Relaxed crystal structures

Nb3Fe20B6 (Fm-3m), relaxed in r2SCAN:
{"group": "Fm-3m", "cell": {"a": 10.766}, "sites": [["Nb", "4a", 0, 0, 0], ["Nb", "8c", 0.25, 0.25, 0.25], ["Fe", "32f", 0.3847, 0.3847, 0.3847], ["Fe", "48h", 0, 0.1743, 0.1743], ["B", "24e", 0.2698, 0, 0]]}

Fe20Al3B6 (Fm-3m), relaxed in r2SCAN:
{"group": "Fm-3m", "cell": {"a": 10.703}, "sites": [["Fe", "32f", 0.3855, 0.3855, 0.3855], ["Fe", "48h", 0, 0.1725, 0.1725], ["Al", "4a", 0, 0, 0], ["Al", "8c", 0.25, 0.25, 0.25], ["B", "24e", 0.2749, 0, 0]]}
